Relaxed surfaces of CZr2Au2 (P-3m1)

Miller indices refer to the conventional cell with roughly a = 3.3 Å, c = 9.0 Å. A slab's termination, or an adsorbate's site, needn't be the most stable one. Unless it was free, the lattice is the bulk crystal's, which may come from another functional.

A (0001) slab (4 Au, 2 C and 4 Zr atoms), relaxed in r2SCAN:
10
Lattice="3.3835 0 0 -1.6918 2.9302 0 0 0 30.6379" pbc="T T F"
Au 0 1.953 7.548
Zr 1.692 0.977 9.645
C 0 0 10.883
Zr 0 1.953 12.132
Au 1.692 0.977 14.272
Au 0 1.953 16.366
Zr 1.692 0.977 18.506
C 0 0 19.755
Zr 0 1.953 20.993
Au 1.692 0.977 23.09
